Relaxed structures from a DFT study of MoCl5 adsorbed on bare anatase TiO2(101)

They can include metastable forms and reference structures, such as a clean host or a free molecule. Learned potentials proposed many of the starting structures, and made any amorphous part.

A slab (Cl5MoO96Ti48, net moment 1 μB), relaxed in r2SCAN+rVV10 with the first 36 atoms held:
150
Lattice="11.3252 0 0 0 10.2475 0 0 0 34" pbc="T T F"
O 3.773 1.525 5
O 7.548 1.525 5
O 11.323 1.525 5
O 1.885 6.649 5
O 5.661 6.649 5
O 9.436 6.649 5
O 1.886 3.627 5.66
O 5.661 3.627 5.66
O 9.436 3.627 5.66
O 3.773 8.751 5.66
O 7.548 8.751 5.66
O 11.323 8.751 5.66
Ti 3.774 3.12 5.878
Ti 7.549 3.12 5.878
Ti 11.324 3.12 5.878
Ti 1.886 8.243 5.878
Ti 5.661 8.243 5.878
Ti 9.436 8.243 5.878
Ti 3.773 0.345 6.408
Ti 7.548 0.345 6.408
Ti 11.323 0.345 6.408
O 3.773 5.083 6.402
O 7.548 5.083 6.402
O 11.323 5.083 6.402
Ti 1.885 5.469 6.408
Ti 5.66 5.469 6.408
Ti 9.435 5.469 6.408
O 1.886 10.207 6.402
O 5.661 10.207 6.402
O 9.436 10.207 6.402
O 3.773 2.171 7.378
O 7.549 2.171 7.378
O 11.324 2.171 7.378
O 1.886 7.295 7.378
O 5.661 7.295 7.378
O 9.436 7.295 7.378
O 5.659 5.045 8.447
O 9.436 5.045 8.448
O 1.884 5.042 8.453
O 0 10.16 8.467
O 3.774 10.161 8.462
O 7.55 10.163 8.453
Ti 3.776 1.661 9.32
Ti 7.548 1.67 9.321
Ti 11.317 1.651 9.319
Ti 1.888 6.803 9.298
Ti 5.663 6.801 9.316
Ti 9.439 6.801 9.318
O 1.883 2.066 9.369
O 5.659 2.069 9.37
O 9.436 2.068 9.371
O 0.004 7.198 9.376
O 3.772 7.199 9.373
O 7.55 7.202 9.368
O 3.77 3.565 9.934
O 7.548 3.566 9.939
O 11.323 3.566 9.933
Ti 1.881 3.926 9.99
Ti 5.658 3.95 9.987
Ti 9.439 3.952 9.988
O 1.888 8.687 9.959
O 5.661 8.691 9.956
O 9.44 8.69 9.958
Ti 0.002 9.069 10.039
Ti 3.775 9.076 10.022
Ti 7.551 9.079 10.001
O 7.547 0.616 10.842
O 1.891 5.736 10.836
O 5.666 5.743 10.835
O 9.444 5.743 10.836
O 0.003 0.616 10.86
O 3.762 0.617 10.853
O 5.638 3.547 11.946
O 9.449 3.548 11.947
O 1.876 3.527 11.972
O 0.008 8.658 12.002
O 3.772 8.664 11.991
O 7.555 8.668 11.97
Ti 1.895 5.372 12.724
Ti 3.777 0.197 12.826
Ti 7.544 0.208 12.816
Ti 11.309 0.178 12.824
Ti 5.669 5.345 12.792
Ti 9.442 5.343 12.799
O 7.555 5.733 12.846
O 1.878 0.598 12.886
O 5.654 0.591 12.859
O 9.438 0.591 12.863
O 0.012 5.728 12.865
O 3.777 5.737 12.855
O 7.543 2.096 13.393
O 5.668 7.215 13.447
O 3.765 2.082 13.464
O 11.322 2.081 13.479
Ti 1.878 2.447 13.51
Ti 5.66 2.492 13.476
Ti 9.437 2.493 13.476
O 1.894 7.2 13.49
O 9.442 7.21 13.457
Ti 7.555 7.618 13.506
Ti 0.003 7.585 13.596
Ti 3.783 7.609 13.553
O 1.917 4.276 14.309
O 5.684 4.256 14.318
O 9.448 4.259 14.324
O 3.752 9.391 14.37
O 7.545 9.385 14.354
O 11.324 9.374 14.379
O 5.674 2.021 15.416
O 9.353 2.033 15.406
O 7.556 7.151 15.449
O 11.288 7.147 15.518
O 3.84 7.176 15.489
O 1.881 2.092 15.568
Ti 1.9 4.01 16.145
O 0.026 4.247 16.315
O 3.809 4.311 16.308
O 7.569 4.271 16.336
Ti 5.679 3.887 16.351
Ti 9.456 3.873 16.364
Ti 11.257 8.949 16.39
Ti 3.805 8.991 16.416
Ti 7.526 8.969 16.416
O 9.41 9.346 16.413
O 1.874 9.447 16.435
O 5.652 9.385 16.387
Ti 5.657 1.114 16.941
Ti 9.397 1.099 16.911
O 11.269 0.624 16.996
Ti 1.849 0.975 17.042
O 1.912 5.778 16.968
Ti 3.812 6.218 17.04
Ti 7.569 6.197 16.953
O 3.775 0.616 17.167
O 7.529 0.573 17.169
O 5.699 5.706 17.164
O 9.442 5.691 17.169
Ti 0.014 6.185 17.154
O 5.683 2.731 17.768
O 9.451 2.696 17.771
O 7.531 7.811 17.82
O 3.78 7.868 17.838
O 2.148 2.973 17.918
O 0.003 7.851 17.862
Cl 0.258 4.845 19.335
Cl 1.382 0.876 19.491
Cl 3.539 5.237 19.563
Mo 2.279 3.261 19.696
Cl 4.175 2.211 20.361
Cl 1.398 3.246 21.779

A slab (Cl5MoO96Ti48, net moment 1 μB), relaxed in r2SCAN+rVV10 with the first 36 atoms held:
150
Lattice="11.3252 0 0 0 10.2475 0 0 0 34" pbc="T T F"
O 3.773 1.525 5
O 7.548 1.525 5
O 11.323 1.525 5
O 1.885 6.649 5
O 5.661 6.649 5
O 9.436 6.649 5
O 1.886 3.627 5.66
O 5.661 3.627 5.66
O 9.436 3.627 5.66
O 3.773 8.751 5.66
O 7.548 8.751 5.66
O 11.323 8.751 5.66
Ti 3.774 3.12 5.878
Ti 7.549 3.12 5.878
Ti 11.324 3.12 5.878
Ti 1.886 8.243 5.878
Ti 5.661 8.243 5.878
Ti 9.436 8.243 5.878
Ti 3.773 0.345 6.408
Ti 7.548 0.345 6.408
Ti 11.323 0.345 6.408
O 3.773 5.083 6.402
O 7.548 5.083 6.402
O 11.323 5.083 6.402
Ti 1.885 5.469 6.408
Ti 5.66 5.469 6.408
Ti 9.435 5.469 6.408
O 1.886 10.207 6.402
O 5.661 10.207 6.402
O 9.436 10.207 6.402
O 3.773 2.171 7.378
O 7.549 2.171 7.378
O 11.324 2.171 7.378
O 1.886 7.295 7.378
O 5.661 7.295 7.378
O 9.436 7.295 7.378
O 1.886 5.045 8.448
O 5.661 5.045 8.448
O 9.435 5.045 8.448
O 3.773 10.157 8.464
O 7.548 10.161 8.454
O 11.323 10.157 8.463
Ti 3.777 1.652 9.319
Ti 7.548 1.668 9.322
Ti 11.318 1.653 9.32
Ti 1.886 6.809 9.303
Ti 5.662 6.798 9.318
Ti 9.436 6.799 9.318
O 1.886 2.064 9.368
O 5.659 2.065 9.371
O 9.437 2.065 9.371
O 0 7.198 9.373
O 3.772 7.198 9.373
O 7.548 7.199 9.371
O -0.001 3.565 9.929
O 3.773 3.565 9.928
O 7.548 3.565 9.934
Ti 1.886 3.932 9.973
Ti 5.657 3.948 9.985
Ti 9.439 3.948 9.985
O 1.886 8.686 9.961
O 5.66 8.689 9.96
O 9.437 8.689 9.96
Ti 3.775 9.07 10.031
Ti 7.549 9.079 10.003
Ti 11.323 9.071 10.03
O 7.548 0.614 10.845
O 1.886 5.739 10.838
O 5.656 5.738 10.838
O 9.441 5.738 10.838
O 0.002 0.611 10.853
O 3.77 0.611 10.854
O 1.886 3.533 11.943
O 5.653 3.539 11.945
O 9.444 3.539 11.946
O 0.004 8.651 12.001
O 3.768 8.652 12.001
O 7.549 8.664 11.973
Ti 1.886 5.375 12.737
Ti 3.785 0.174 12.824
Ti 7.549 0.201 12.822
Ti 11.313 0.173 12.825
Ti 5.662 5.333 12.796
Ti 9.435 5.333 12.796
O 7.548 5.726 12.848
O 1.886 0.58 12.871
O 5.659 0.582 12.859
O 9.438 0.582 12.859
O 0.002 5.724 12.87
O 3.77 5.723 12.87
O 0.001 2.079 13.437
O 3.771 2.079 13.437
O 7.548 2.083 13.419
Ti 1.885 2.45 13.443
Ti 5.657 2.482 13.474
Ti 9.439 2.482 13.474
O 1.886 7.194 13.495
O 5.661 7.203 13.455
O 9.435 7.203 13.455
Ti 7.549 7.609 13.504
Ti 3.782 7.592 13.588
Ti 11.316 7.592 13.587
O 1.885 4.246 14.301
O 5.671 4.24 14.321
O 9.426 4.24 14.321
O 3.779 9.38 14.38
O 7.548 9.379 14.363
O 11.318 9.38 14.38
O 5.664 2.001 15.42
O 9.433 2.001 15.42
O 7.548 7.148 15.442
O 1.885 2.035 15.47
O 3.819 7.153 15.514
O 11.278 7.152 15.514
Ti 1.886 3.999 16.167
O 3.773 4.243 16.303
O 7.548 4.246 16.333
O 11.323 4.244 16.303
Ti 5.662 3.857 16.354
Ti 9.434 3.857 16.355
Ti 3.805 8.939 16.416
Ti 11.292 8.939 16.419
Ti 7.548 8.972 16.415
O 1.886 9.419 16.384
O 5.655 9.362 16.43
O 9.441 9.361 16.429
Ti 1.886 1.004 16.903
Ti 5.661 1.093 16.944
Ti 9.436 1.093 16.944
Ti 7.548 6.19 16.939
O 1.886 5.745 16.951
O 7.548 0.576 17.149
O 5.68 5.688 17.133
O 9.417 5.688 17.133
Ti 3.792 6.169 17.119
Ti 11.305 6.168 17.117
O 0.012 0.605 17.153
O 3.759 0.606 17.152
O 5.672 2.701 17.779
O 9.424 2.7 17.779
O 7.548 7.798 17.811
O 1.886 2.844 17.907
O 0.015 7.832 17.862
O 3.757 7.832 17.862
Cl 0.143 4.952 19.333
Cl 3.629 4.951 19.333
Mo 1.886 3.178 19.755
Cl 0.255 1.643 20.195
Cl 3.516 1.643 20.196
Cl 1.886 4.056 21.845
